Relaxed surfaces of TiZr3N8Zn4 (P3m1)

Miller indices refer to the conventional cell with roughly a = 6.4 Å, c = 5.2 Å. A slab's termination, or an adsorbate's site, needn't be the most stable one. Unless it was free, the lattice is the bulk crystal's, which may come from another functional.

A (02-21) slab (40 N, 5 Ti, 20 Zn and 15 Zr atoms), relaxed in PBEsol with the first 20 atoms held:
80
Lattice="6.4294 0 0 3.2147 11.8398 0 0 0 25.8406" pbc="T T F"
N 6.429 0.054 10.97
Zn 3.215 3.005 12.437
Zn 4.78 8.933 12.414
Zn 8.079 8.933 12.414
Zn 6.429 2.978 12.479
N 1.596 1.68 12.791
N 4.834 1.68 12.791
N 3.215 7.609 12.773
N 6.429 7.619 12.793
Ti 3.215 11.818 12.927
Zr 3.215 0.098 12.982
Zr 4.815 6.012 12.993
Zr 8.044 6.012 12.993
N 3.215 4.684 13.332
N 4.742 10.65 13.304
N 8.117 10.65 13.304
N 6.429 4.665 13.427
Zn 1.565 1.704 14.871
Zn 4.865 1.704 14.871
Zn 3.215 7.615 14.894
Zn 3.215 5.548 7.809
Zn 6.429 5.575 7.835
N 1.625 4.335 7.902
N 4.804 4.335 7.902
N 3.215 10.348 7.914
N 6.429 10.293 7.855
Zn 4.849 11.538 7.853
Zn 8.01 11.538 7.853
N 3.215 7.421 8.039
Zr 6.429 2.854 8.183
Zr 4.797 8.742 8.174
Zr 8.062 8.742 8.174
N 1.698 1.545 8.295
N 4.731 1.545 8.295
Ti 3.215 2.806 8.333
N 6.429 7.402 8.285
Zn 1.619 4.371 10.022
Zn 4.81 4.371 10.022
Zn 6.429 10.243 10.016
Zn 3.215 10.25 10.051
N 3.215 3.047 10.247
N 6.429 3.042 10.267
N 4.797 8.93 10.261
N 8.062 8.93 10.261
Zr 1.589 1.379 10.625
Zr 4.84 1.379 10.625
Zr 6.429 7.339 10.57
N 1.72 6.125 10.735
N 4.709 6.125 10.735
Ti 3.215 7.308 10.702
N 3.215 0.124 10.756
N 6.429 0.417 14.97
N 3.215 0.418 15.084
N 4.802 6.328 15.107
N 8.057 6.328 15.107
Zn 6.429 7.551 15.142
Zr 3.215 4.797 15.53
Ti 6.429 4.628 15.553
Zr 4.815 10.734 15.566
Zr 8.043 10.734 15.566
N 1.534 3.42 15.745
N 4.895 3.42 15.745
N 3.215 9.324 15.77
N 6.429 9.341 15.797
N 6.429 4.997 17.496
N 3.215 4.97 17.685
Zn 4.831 6.242 17.718
Zn 8.027 6.242 17.718
N 4.795 10.892 17.693
N 8.064 10.892 17.693
Ti 6.429 9.133 17.76
Zn 3.215 0.229 17.914
Zr 1.61 3.274 17.857
Zr 4.82 3.274 17.857
Zr 3.215 9.197 17.854
Zn 6.429 0.301 18.03
N 4.928 8.073 18.139
N 7.93 8.073 18.139
N 3.215 2.086 18.19
N 6.429 2.142 18.371

A (11-20) slab (32 N, 4 Ti, 16 Zn and 12 Zr atoms), relaxed in PBEsol:
64
Lattice="5.2244 0 0 0 11.136 0 0 0 27.8822" pbc="T T F"
N 4.532 0.877 7.523
N 1.431 4.468 7.624
Zr 0.278 2.771 7.655
Zn 2.854 1.171 8.083
N 4.419 3.725 9.046
N 1.428 1.783 9.11
Zn 2.545 3.782 9.126
Zr 0.494 5.558 9.078
Ti 5.102 0.027 9.19
N 4.204 9.534 9.15
N 1.422 7.404 9.303
Zn 2.453 8.978 9.267
Zr 5.203 8.398 10.527
N 1.307 10.239 10.612
N 4.259 0.96 10.653
N 1.437 4.643 10.749
N 4.346 6.425 10.739
Zn 2.339 0.85 10.817
Zr 0.056 2.858 10.821
Zn 2.432 6.507 10.873
N 1.367 1.884 12.317
N 4.305 3.818 12.338
Ti 5.151 5.689 12.274
Zn 2.321 9.237 12.259
N 4.229 9.295 12.315
Zn 2.375 3.781 12.421
N 1.333 7.346 12.389
Zr 5.22 11.115 12.356
N 4.27 6.466 13.846
Zn 2.341 0.89 13.926
Zr 0.035 8.369 13.867
N 1.369 10.195 13.851
N 4.27 0.898 14.036
Zr 0.035 2.801 14.015
N 1.369 4.627 14.032
Zn 2.341 6.458 13.956
N 1.333 1.778 15.494
Zr 5.22 5.547 15.526
Zn 2.375 9.349 15.461
N 4.305 9.386 15.544
Ti 5.151 0.121 15.608
Zn 2.321 3.669 15.623
N 4.229 3.727 15.567
N 1.367 7.452 15.565
Zn 2.432 0.939 17.009
N 4.346 0.857 17.143
Zn 2.339 6.418 17.065
Zr 0.056 8.426 17.062
N 1.437 10.211 17.134
N 4.259 6.528 17.229
N 1.307 4.671 17.27
Zr 5.203 2.83 17.355
N 1.422 1.836 18.579
Zn 2.453 3.41 18.615
N 4.204 3.966 18.732
Ti 5.102 5.595 18.692
N 1.428 7.351 18.773
Zn 2.545 9.349 18.756
N 4.419 9.293 18.836
Zr 0.494 11.126 18.804
Zn 2.854 6.739 19.799
Zr 0.278 8.339 20.227
N 1.431 10.036 20.259
N 4.532 6.445 20.359

A (02-21) slab (40 N, 5 Ti, 20 Zn and 15 Zr atoms), relaxed in PBEsol with the first 32 atoms held:
80
Lattice="6.4294 0 0 3.2147 11.8398 0 0 0 27.2846" pbc="T T F"
Zn 3.215 3.005 12.437
Zn 4.78 8.933 12.414
Zn 8.079 8.933 12.414
Zn 6.429 2.978 12.479
N 1.596 1.68 12.791
N 4.834 1.68 12.791
N 3.215 7.609 12.773
N 6.429 7.619 12.793
Ti 3.215 11.818 12.927
Zr 3.215 0.098 12.982
Zr 4.815 6.012 12.993
Zr 8.044 6.012 12.993
N 3.215 4.684 13.332
N 4.742 10.65 13.304
N 8.117 10.65 13.304
N 6.429 4.665 13.427
Zn 1.565 1.704 14.871
Zn 4.865 1.704 14.871
Zn 3.215 7.615 14.894
Zn 6.429 7.589 14.936
N 3.215 0.39 15.25
N 6.429 0.38 15.229
N 4.834 6.29 15.247
N 8.025 6.29 15.247
Ti 6.429 4.589 15.384
Zr 3.215 4.708 15.439
Zr 4.815 10.623 15.45
Zr 8.044 10.623 15.45
N 1.527 3.421 15.761
N 4.902 3.421 15.761
N 3.215 9.295 15.789
N 6.429 9.275 15.884
Zn 6.333 5.552 7.842
N 1.526 4.322 7.889
N 4.713 4.305 7.893
Zn 3.101 5.51 7.881
N 3.272 10.187 7.924
Zn 4.826 11.476 7.863
N 6.343 10.186 7.951
Zr 6.42 2.81 8.169
Zr 4.793 8.715 8.211
Zr 8.015 8.959 8.188
N 1.66 1.493 8.345
Ti 3.288 2.758 8.335
N 6.467 7.36 8.325
N 4.707 1.584 8.421
N 3.169 7.315 8.477
Zn 1.587 4.346 9.996
Zn 4.797 4.335 10.018
Zn 3.215 10.239 10.018
Zn 6.391 10.262 9.999
N 3.2 3.018 10.283
N 6.423 3.018 10.288
N 4.777 8.876 10.321
N 8.023 8.965 10.301
Ti 3.23 7.212 10.427
Zr 4.818 1.33 10.504
Zr 6.457 7.302 10.488
Zr 1.589 1.37 10.552
N 1.688 6.057 10.817
N 4.754 6.059 10.802
N 3.19 0.09 10.862
N 6.434 0.065 10.933
Zn 0.268 0.409 17.386
Zn 3.014 0.359 17.365
Zn 4.869 6.332 17.463
Zn 7.994 6.319 17.512
N 3.196 4.928 17.649
N 6.449 4.949 17.557
N 4.842 10.825 17.635
N 8.088 11.043 17.735
Zr 1.615 3.329 17.849
Zr 4.854 3.526 17.834
Ti 6.363 9.159 17.807
Zr 3.192 9.243 17.89
N 4.877 8.087 18.173
N 7.918 8.123 18.159
N 3.277 2.082 18.305
N 6.391 2.096 18.366
Zn 4.831 0.93 18.832

A (01-11) slab (24 N, 3 Ti, 12 Zn and 9 Zr atoms), relaxed in PBEsol with the first 16 atoms held:
48
Lattice="6.4294 0 0 3.2147 7.6352 0 0 0 25.034" pbc="T T F"
N 1.527 2.331 11.31
N 4.902 2.331 11.31
Ti 6.429 3.558 11.329
Zr 3.215 3.653 11.42
N 4.834 5.213 11.747
N 8.025 5.213 11.747
Zn 3.215 6.581 11.839
Zn 6.429 6.543 11.869
N 6.429 0.248 13.226
N 3.215 0.199 13.31
Zr 1.601 1.615 13.333
Zr 4.829 1.615 13.333
N 6.429 3.198 13.638
N 3.215 3.2 13.66
Zn 4.865 4.566 13.724
Zn 7.994 4.566 13.724
N 4.728 6.498 7.573
N 8.131 6.498 7.573
Zr 3.215 0.085 7.721
Ti 3.215 7.625 7.875
N 1.598 1.635 7.954
N 4.831 1.635 7.954
Zn 6.429 2.742 8.246
Zn 3.215 2.792 8.215
N 3.215 4.274 9.384
Zr 4.827 5.605 9.435
Zr 8.031 5.605 9.435
N 6.429 4.226 9.467
N 3.215 7.254 9.821
N 6.429 7.255 9.816
Zn 1.606 0.977 9.959
Zn 4.823 0.977 9.959
N 4.916 5.879 15.132
N 7.942 5.879 15.132
Ti 6.429 7.13 15.147
Zr 3.215 7.177 15.189
N 1.611 1.157 15.55
N 4.818 1.157 15.55
Zn 3.215 2.489 15.755
Zn 6.429 2.526 15.771
N 3.215 3.9 17.024
N 6.429 3.863 17.111
Zr 4.835 5.121 17.101
Zr 8.024 5.121 17.101
Zn 1.621 0.326 17.402
Zn 4.809 0.326 17.402
N 6.429 6.836 17.419
N 3.215 6.811 17.457

A (21-30) slab (40 N, 5 Ti, 20 Zn and 15 Zr atoms), relaxed in PBEsol with the first 30 atoms held:
80
Lattice="5.2244 0 0 0 17.0105 0 0 0 25.1846" pbc="T T F"
N 1.412 4.869 10.68
N 1.43 13.365 10.67
Zr 0.107 3.04 11.013
Zr 0.107 11.535 11.022
Zn 2.412 1.183 11.334
N 4.346 1.155 11.301
Zn 2.416 9.72 11.371
N 4.318 9.72 11.371
N 1.412 7.884 11.724
N 1.412 16.407 11.709
Ti 5.199 6.075 12.073
Zr 0.107 14.586 12.079
Zn 2.412 4.301 12.414
N 4.346 4.343 12.406
Zn 2.412 12.742 12.47
N 4.346 12.728 12.511
N 1.43 2.43 12.774
N 1.412 10.944 12.784
Zr 0.107 0.6 13.126
Zr 0.107 9.115 13.117
N 4.346 7.23 13.406
Zn 2.412 7.258 13.438
Zn 2.416 15.795 13.476
N 4.318 15.795 13.476
N 1.412 5.472 13.814
N 1.412 13.96 13.829
Zr 0.107 3.65 14.183
Ti 5.199 12.15 14.177
Zn 2.412 10.376 14.519
N 4.346 10.419 14.51
N 1.423 4.071 7.61
N 1.263 12.464 7.598
Zr 0.284 2.408 8.016
N 4.374 9.357 8.108
N 4.404 0.619 8.22
Zn 2.82 8.412 8.152
Ti 0.212 10.993 8.164
Zn 2.743 16.939 8.326
N 1.511 7.276 8.726
N 1.404 15.805 8.792
Zr 0.551 5.399 8.878
Zn 2.589 11.814 8.902
Zr 0.513 13.91 8.878
Zn 2.585 3.429 9.089
N 4.436 3.654 9.21
N 4.393 12.164 9.255
N 1.392 1.803 9.637
N 1.343 10.348 9.641
Zr 0.072 8.47 9.792
Ti 0.011 16.917 9.767
N 4.412 15.189 10.244
N 4.425 6.602 10.393
Zn 2.506 15.175 10.427
Zn 2.501 6.677 10.457
Zn 2.422 1.696 14.417
N 4.322 1.829 14.673
N 1.405 8.563 15.047
N 1.393 0.054 15.067
Zr 0.076 6.747 15.332
Zr 0.083 15.303 15.34
Zn 2.484 4.944 15.438
Zn 2.474 13.458 15.424
N 4.395 13.284 15.614
N 4.38 4.785 15.739
N 1.494 3.01 15.954
N 1.492 11.553 16.002
Ti 5.185 1.183 16.259
Zr 5.213 9.722 16.305
Zn 2.485 7.498 16.58
N 4.245 8.01 16.564
Zn 2.518 16.049 16.588
N 4.28 16.608 16.566
N 1.455 5.94 16.927
N 1.469 14.492 16.927
Zn 2.979 2.618 17.015
Zr 0.351 4.2 17.24
Zn 2.908 11.271 17.192
Zr 0.321 12.789 17.199
N 4.624 2.387 17.727
N 4.557 11.066 17.856
